Relaxed surfaces of GaNi5As (P4/mmm)

Miller indices refer to the conventional cell with roughly a = 3.6 Å, c = 6.4 Å. A slab's termination, or an adsorbate's site, needn't be the most stable one. Unless it was free, the lattice is the bulk crystal's, which may come from another functional.

A (001) slab (4 As, 4 Ga and 20 Ni atoms), relaxed in RPBE:
28
Lattice="5.243 0 0 0 5.243 0 0 0 26.8909" pbc="T T F"
As 2.622 0 7.234
Ni 1.245 1.377 8.487
Ni 3.998 1.377 8.487
Ni 1.245 3.866 8.487
Ni 3.998 3.866 8.487
Ga 0 0 10.206
Ni 2.622 0 10.159
Ga 2.622 2.622 10.206
Ni 0 2.622 10.265
Ni 1.331 1.291 11.982
Ni 3.912 1.291 11.982
Ni 1.331 3.952 11.982
Ni 3.912 3.952 11.982
As 0 2.622 13.396
As 2.622 0 13.495
Ni 1.291 1.331 14.909
Ni 3.952 1.331 14.909
Ni 1.291 3.912 14.909
Ni 3.952 3.912 14.909
Ni 2.622 0 16.626
Ga 0 0 16.685
Ni 0 2.622 16.732
Ga 2.622 2.622 16.685
Ni 1.377 1.245 18.404
Ni 3.866 1.245 18.404
Ni 1.377 3.998 18.404
Ni 3.866 3.998 18.404
As 0 2.622 19.657

A (001) slab with H added as an adsorbate (8 As, 8 Ga, 1 H and 40 Ni atoms), relaxed in RPBE with the first 30 atoms held:
57
Lattice="5.243 5.243 0 -5.243 5.243 0 0 0 26.8909" pbc="T T F"
As -2.622 5.243 5.984
As 2.622 5.243 5.984
Ni -1.245 1.377 7.237
Ni 1.245 1.377 7.237
Ni -1.245 3.866 7.237
Ni 1.245 3.866 7.237
Ni -1.245 6.62 7.237
Ni 1.245 6.62 7.237
Ni -1.245 9.109 7.237
Ni 1.245 9.109 7.237
Ni -2.622 5.243 8.909
Ni 2.622 5.243 8.909
Ga 0 0 8.956
Ga -2.622 2.622 8.956
Ni 0 2.622 9.015
Ga 2.622 2.622 8.956
Ga 0 5.243 8.956
Ni 0 7.865 9.015
Ni -3.912 3.952 10.732
Ni -1.331 3.952 10.732
Ni 1.331 3.952 10.732
Ni 3.912 3.952 10.732
Ni -3.912 6.534 10.732
Ni -1.331 6.534 10.732
Ni 1.331 6.534 10.732
Ni 3.912 6.534 10.732
As 0 2.622 12.146
As 0 7.865 12.146
As -2.622 5.243 12.245
As 2.622 5.243 12.245
Ni -1.291 1.331 13.656
Ni 1.291 1.33 13.663
Ni -1.291 3.913 13.663
Ni 1.291 3.912 13.656
Ni -1.291 6.573 13.663
Ni 1.291 6.574 13.656
Ni -1.291 9.155 13.656
Ni 1.291 9.156 13.663
Ga 2.622 2.633 15.432
Ni -2.622 5.243 15.36
Ga 0.011 5.243 15.432
Ni 2.622 5.243 15.377
Ga 5.232 5.243 15.432
Ga 2.622 7.853 15.432
Ni 0 2.622 15.483
Ni 0 7.865 15.483
Ni -3.875 3.989 17.163
Ni -1.368 3.989 17.163
Ni 1.372 3.994 17.155
Ni 3.871 3.994 17.155
Ni -3.875 6.497 17.163
Ni -1.368 6.497 17.163
Ni 1.372 6.492 17.155
Ni 3.871 6.492 17.155
H -2.622 5.243 17.536
As 0 2.622 18.428
As 0 7.865 18.428

A (001) slab with O added as an adsorbate (8 As, 8 Ga, 40 Ni and 1 O atoms), relaxed in RPBE with the first 30 atoms held:
57
Lattice="5.243 5.243 0 -5.243 5.243 0 0 0 26.8909" pbc="T T F"
As -2.622 5.243 5.984
As 2.622 5.243 5.984
Ni -1.245 1.377 7.237
Ni 1.245 1.377 7.237
Ni -1.245 3.866 7.237
Ni 1.245 3.866 7.237
Ni -1.245 6.62 7.237
Ni 1.245 6.62 7.237
Ni -1.245 9.109 7.237
Ni 1.245 9.109 7.237
Ni -2.622 5.243 8.909
Ni 2.622 5.243 8.909
Ga 0 0 8.956
Ga -2.622 2.622 8.956
Ni 0 2.622 9.015
Ga 2.622 2.622 8.956
Ga 0 5.243 8.956
Ni 0 7.865 9.015
Ni -3.912 3.952 10.732
Ni -1.331 3.952 10.732
Ni 1.331 3.952 10.732
Ni 3.912 3.952 10.732
Ni -3.912 6.534 10.732
Ni -1.331 6.534 10.732
Ni 1.331 6.534 10.732
Ni 3.912 6.534 10.732
As 0 2.622 12.146
As 0 7.865 12.146
As -2.622 5.243 12.245
As 2.622 5.243 12.245
Ni -1.293 1.329 13.661
Ni 1.287 1.334 13.66
Ni -1.287 3.909 13.66
Ni 1.293 3.914 13.661
Ni -1.287 6.577 13.66
Ni 1.293 6.572 13.661
Ni -1.293 9.157 13.661
Ni 1.287 9.152 13.66
Ni -2.622 5.243 15.301
Ga 2.622 2.632 15.432
Ga 0.01 5.243 15.432
Ni 2.622 5.243 15.394
Ga 5.233 5.243 15.432
Ga 2.622 7.854 15.432
Ni 0 2.622 15.499
Ni 0 7.865 15.499
Ni -3.876 3.989 17.195
Ni -1.367 3.989 17.195
Ni 1.361 3.982 17.162
Ni 3.882 3.982 17.162
Ni -3.876 6.497 17.195
Ni -1.367 6.497 17.195
Ni 1.361 6.504 17.162
Ni 3.882 6.504 17.162
O -2.622 5.243 17.994
As 0 2.622 18.466
As 0 7.865 18.466
